Relaxed crystal structures

FeAlSi2 (Cmce), relaxed in r2SCAN:
{"group": "Cmce", "cell": {"a": 11.103, "b": 6.038, "c": 6.089}, "sites": [["Fe", "8d", 0.1344, 0, 0], ["Al", "8f", 0, 0.1657, 0.3135], ["Si", "16g", 0.1715, 0.357, 0.1235]]}

NiAlSi2 (Cmce), no spin, relaxed in r2SCAN:
{"group": "Cmce", "cell": {"a": 13.534, "b": 5.652, "c": 5.69}, "sites": [["Ni", "8d", 0.1008, 0, 0], ["Al", "8f", 0, 0.1801, 0.3179], ["Si", "16g", 0.167, 0.3516, 0.1541]]}
